Relaxed surfaces of MnPdGa4 (I4/mmm)

Miller indices refer to the conventional cell with roughly a = 6.0 Å, c = 5.5 Å. A slab's termination, or an adsorbate's site, needn't be the most stable one. Unless it was free, the lattice is the bulk crystal's, which may come from another functional.

A (110) slab (24 Ga, 6 Mn and 6 Pd atoms, net moment 0.5 μB), relaxed in r2SCAN with the first 12 atoms held:
36
Lattice="5.5868 0 0 0 8.5471 0 0 0 24.9639" pbc="T T F"
Mn 0 0 11.414
Pd 2.793 0 11.414
Ga 1.397 2.137 11.414
Ga 4.19 2.137 11.414
Pd 0 4.274 11.414
Mn 2.793 4.274 11.414
Ga 1.397 6.41 11.414
Ga 4.19 6.41 11.414
Ga 1.397 0 13.55
Ga 4.19 0 13.55
Ga 1.397 4.274 13.55
Ga 4.19 4.274 13.55
Ga 1.396 2.142 6.914
Ga 4.19 2.142 6.914
Ga 1.396 6.414 6.928
Ga 4.191 6.414 6.928
Mn 2.793 0.004 7.093
Mn 0 4.277 7.093
Pd 0 0.005 7.159
Pd 2.793 4.278 7.153
Ga 1.367 0.013 9.265
Ga 4.219 0.013 9.265
Ga 1.428 4.259 9.264
Ga 4.158 4.259 9.264
Ga 1.387 2.128 15.271
Ga 4.2 2.128 15.271
Mn 2.793 0.051 15.617
Mn 0 4.251 15.624
Ga 1.371 6.46 15.747
Ga 4.216 6.46 15.747
Pd 2.793 4.422 15.817
Pd 0 8.522 16.104
Ga 1.372 3.437 17.719
Ga 4.215 3.437 17.719
Ga 1.516 0.845 17.913
Ga 4.071 0.845 17.913

A (110) slab (24 Ga, 6 Mn and 6 Pd atoms), relaxed in r2SCAN:
36
Lattice="5.5868 0 0 0 8.5471 0 0 0 27.1007" pbc="T T F"
Ga 1.199 0 7.184
Ga 1.594 4.274 7.183
Ga 4.19 2.137 8.948
Ga 4.19 6.41 8.948
Pd 2.865 0 9.129
Pd 5.515 4.274 9.127
Mn 5.586 0 9.361
Ga 1.396 2.137 9.408
Mn 2.794 4.274 9.361
Ga 1.396 6.41 9.408
Ga 1.425 0 11.397
Ga 4.125 0 11.427
Ga 1.368 4.274 11.397
Ga 4.255 4.274 11.427
Ga 1.397 2.137 13.539
Ga 1.397 6.41 13.539
Pd 0 0 13.55
Mn 2.793 0 13.55
Ga 4.19 2.137 13.562
Mn 0 4.274 13.55
Pd 2.793 4.274 13.55
Ga 4.19 6.41 13.562
Ga 1.461 0 15.673
Ga 4.162 0 15.703
Ga 1.332 4.274 15.674
Ga 4.218 4.274 15.704
Mn 0.001 0 17.74
Ga 4.191 2.137 17.693
Mn 2.793 4.274 17.74
Ga 4.191 6.41 17.693
Pd 2.722 0 17.972
Pd 0.072 4.274 17.973
Ga 1.397 2.137 18.152
Ga 1.397 6.41 18.152
Ga 4.388 0 19.917
Ga 3.993 4.274 19.918

A (101) slab (24 Ga, 6 Mn and 6 Pd atoms), relaxed in r2SCAN with the first 12 atoms held:
36
Lattice="6.0437 0 0 0 8.2303 0 0 0 24.5362" pbc="T T F"
Pd 0 1.25 11.242
Ga 1.511 3.308 11.242
Ga 4.533 3.308 11.242
Pd 3.022 5.366 11.242
Ga 1.511 7.423 11.242
Ga 4.533 7.423 11.242
Ga 1.511 1.089 13.294
Ga 4.533 1.089 13.294
Mn 0 3.147 13.294
Ga 1.511 5.204 13.294
Ga 4.533 5.204 13.294
Mn 3.022 7.262 13.294
Pd 3.022 1.92 7.131
Pd 0 6.035 7.131
Ga 1.321 3.852 7.161
Ga 4.723 3.852 7.161
Ga 1.701 7.968 7.161
Ga 4.343 7.968 7.161
Ga 1.341 1.732 9.023
Ga 4.703 1.732 9.023
Ga 1.681 5.848 9.023
Ga 4.362 5.848 9.023
Mn 3.022 3.66 9.15
Mn 0 7.775 9.15
Pd 3.022 0.882 15.256
Pd 0 4.997 15.256
Ga 1.368 2.812 15.537
Ga 4.675 2.812 15.537
Ga 1.653 6.928 15.537
Ga 4.39 6.928 15.537
Ga 1.464 0.641 17.541
Ga 4.58 0.641 17.541
Mn 3.022 2.644 17.497
Ga 1.558 4.756 17.541
Ga 4.486 4.756 17.541
Mn 0 6.76 17.497

A (100) slab (32 Ga, 8 Mn and 8 Pd atoms, net moment 4.6 μB), relaxed in r2SCAN:
48
Lattice="5.5868 0 0 0 12.0874 0 0 0 26.3674" pbc="T T F"
Mn 0 0 7.226
Pd 2.793 0 7.443
Ga 1.487 1.792 8.472
Ga 4.1 1.792 8.472
Ga 1.487 10.295 8.472
Ga 4.1 10.295 8.472
Ga 1.501 4.838 8.983
Ga 4.086 4.838 8.983
Ga 1.501 7.249 8.983
Ga 4.086 7.249 8.983
Pd 0 3.089 9.919
Pd 0 8.999 9.919
Mn 2.793 3.149 10.288
Mn 2.793 8.939 10.288
Ga 1.334 1.62 11.607
Ga 4.253 1.62 11.607
Ga 1.334 10.468 11.607
Ga 4.253 10.468 11.607
Ga 1.392 4.562 11.806
Ga 4.195 4.562 11.806
Ga 1.392 7.526 11.806
Ga 4.195 7.526 11.806
Pd 2.793 0 12.832
Mn 0 0 13.097
Mn 0 6.044 13.271
Pd 2.793 6.044 13.535
Ga 1.392 1.482 14.561
Ga 4.195 1.482 14.561
Ga 1.392 10.606 14.561
Ga 4.195 10.606 14.561
Ga 1.334 4.424 14.76
Ga 4.253 4.424 14.76
Ga 1.334 7.663 14.76
Ga 4.253 7.663 14.76
Mn 2.793 2.895 16.08
Mn 2.793 9.193 16.08
Pd 0 2.955 16.448
Pd 0 9.133 16.448
Ga 1.501 1.206 17.385
Ga 4.086 1.206 17.385
Ga 1.501 10.882 17.385
Ga 4.086 10.882 17.385
Ga 1.487 4.252 17.895
Ga 4.1 4.252 17.895
Ga 1.487 7.836 17.895
Ga 4.1 7.836 17.895
Pd 2.793 6.044 18.925
Mn 0 6.044 19.142

A (321) slab (56 Ga, 14 Mn and 14 Pd atoms), relaxed in r2SCAN with the first 30 atoms held:
84
Lattice="10.211 0 0 2.5362 12.4476 0 0 0 25.5186" pbc="T T F"
Ga 4.341 2.57 11.154
Ga 9.447 2.57 11.154
Pd 3.057 8.794 11.154
Ga 5.609 8.794 11.154
Pd 8.162 8.794 11.154
Ga 10.715 8.794 11.154
Ga 2.813 0.374 11.957
Ga 7.919 0.374 11.957
Mn 1.528 6.598 11.957
Ga 4.081 6.598 11.957
Mn 6.634 6.598 11.957
Ga 9.187 6.598 11.957
Ga 2.553 4.402 12.759
Pd 5.106 4.402 12.759
Ga 7.658 4.402 12.759
Pd 10.211 4.402 12.759
Ga 3.821 10.625 12.759
Ga 8.926 10.625 12.759
Ga 1.024 2.206 13.562
Mn 3.577 2.206 13.562
Ga 6.13 2.206 13.562
Mn 8.683 2.206 13.562
Ga 2.293 8.429 13.562
Ga 7.398 8.429 13.562
Pd 2.049 0.01 14.365
Ga 4.602 0.01 14.365
Pd 7.154 0.01 14.365
Ga 9.707 0.01 14.365
Ga 5.87 6.233 14.365
Ga 10.975 6.233 14.365
Ga 4.933 1.088 7.006
Ga 10.039 1.088 7.006
Pd 1.517 5.014 8.064
Ga 4.024 5.046 8.057
Pd 6.622 5.014 8.064
Ga 9.129 5.046 8.057
Ga 5.885 10.304 8.341
Ga 10.99 10.304 8.341
Ga 2.562 2.763 8.614
Ga 7.668 2.763 8.614
Ga 3.249 9.487 8.586
Ga 8.354 9.487 8.586
Mn 5.108 2.866 8.833
Mn 10.213 2.866 8.833
Pd 3.606 0.432 9.032
Pd 8.712 0.432 9.032
Ga 2.445 6.916 9.435
Ga 7.55 6.916 9.435
Ga 1.078 0.766 9.697
Ga 6.184 0.766 9.697
Ga 5.812 4.861 10.346
Ga 10.918 4.861 10.346
Mn 4.574 11.02 10.425
Mn 9.679 11.02 10.425
Ga 7.131 11.178 10.698
Ga 12.237 11.178 10.698
Ga 4.244 4.102 15.143
Ga 9.35 4.102 15.143
Ga 5.509 10.152 15.412
Ga 10.615 10.152 15.412
Mn 2.958 10.309 15.366
Mn 8.063 10.309 15.366
Ga 3.159 1.803 15.949
Ga 8.265 1.803 15.949
Pd 6.687 7.927 15.941
Pd 11.792 7.927 15.941
Ga 4.094 8.098 16.294
Ga 9.199 8.098 16.294
Mn 5.309 5.813 16.886
Mn 10.415 5.813 16.886
Ga 4.055 11.992 16.979
Ga 9.161 11.992 16.979
Ga 2.772 5.892 17.068
Ga 7.878 5.892 17.068
Ga 6.641 11.802 17.233
Ga 11.746 11.802 17.233
Pd 4.003 3.594 17.579
Pd 9.108 3.594 17.579
Ga 1.462 3.65 17.827
Ga 6.568 3.65 17.827
Mn 2.69 1.301 18.383
Mn 7.795 1.301 18.383
Ga 5.228 1.477 18.569
Ga 10.334 1.477 18.569

A (110) slab (48 Ga, 12 Mn and 12 Pd atoms, net moment 0.1 μB), relaxed in r2SCAN:
72
Lattice="5.5868 0 0 0 17.0942 0 0 0 27.1007" pbc="T T F"
Ga 1.387 9.438 7.273
Ga 4.2 9.438 7.273
Ga 1.408 11.988 7.273
Ga 4.179 11.988 7.273
Ga 1.391 2.126 9.012
Ga 4.195 2.126 9.012
Ga 1.472 6.372 8.979
Ga 4.115 6.372 8.979
Ga 1.326 14.981 8.976
Ga 4.261 14.981 8.976
Mn 0 4.287 9.205
Pd 0 8.371 9.155
Pd 2.793 12.972 9.222
Mn 2.793 17.059 9.244
Pd 0 0.037 9.324
Pd 2.793 4.218 9.294
Mn 2.793 8.601 9.257
Mn 0 12.773 9.293
Ga 1.394 10.688 9.879
Ga 4.193 10.688 9.879
Ga 1.413 4.341 11.4
Ga 4.174 4.341 11.4
Ga 1.402 8.358 11.362
Ga 4.185 8.358 11.362
Ga 1.413 13.087 11.41
Ga 4.174 13.087 11.41
Ga 1.339 16.91 11.442
Ga 4.248 16.91 11.442
Ga 1.39 10.674 13.081
Ga 4.197 10.674 13.081
Ga 1.408 2.139 13.511
Ga 4.179 2.139 13.511
Mn 0 8.521 13.452
Pd 2.793 17.079 13.463
Mn 0 0.026 13.649
Pd 0 4.274 13.55
Mn 2.793 4.274 13.55
Ga 1.408 6.408 13.589
Ga 4.179 6.408 13.589
Pd 2.793 8.562 13.638
Pd 0 12.821 13.55
Mn 2.793 12.821 13.55
Ga 1.39 14.968 14.02
Ga 4.197 14.968 14.02
Ga 1.402 0.189 15.738
Ga 4.185 0.189 15.738
Ga 1.413 4.206 15.701
Ga 4.174 4.206 15.701
Ga 1.339 8.731 15.658
Ga 4.248 8.731 15.658
Ga 1.413 12.555 15.691
Ga 4.174 12.555 15.691
Ga 1.394 14.953 17.221
Ga 4.193 14.953 17.221
Pd 2.793 4.329 17.807
Pd 0 8.511 17.776
Mn 0 12.868 17.807
Mn 2.793 17.04 17.844
Pd 0 0.176 17.946
Mn 0 4.26 17.895
Mn 2.793 8.583 17.856
Pd 2.793 12.669 17.879
Ga 1.472 2.175 18.122
Ga 4.115 2.175 18.122
Ga 1.391 6.421 18.088
Ga 4.195 6.421 18.088
Ga 1.326 10.66 18.125
Ga 4.261 10.66 18.125
Ga 1.408 13.653 19.828
Ga 4.179 13.653 19.828
Ga 1.387 16.204 19.827
Ga 4.2 16.204 19.827
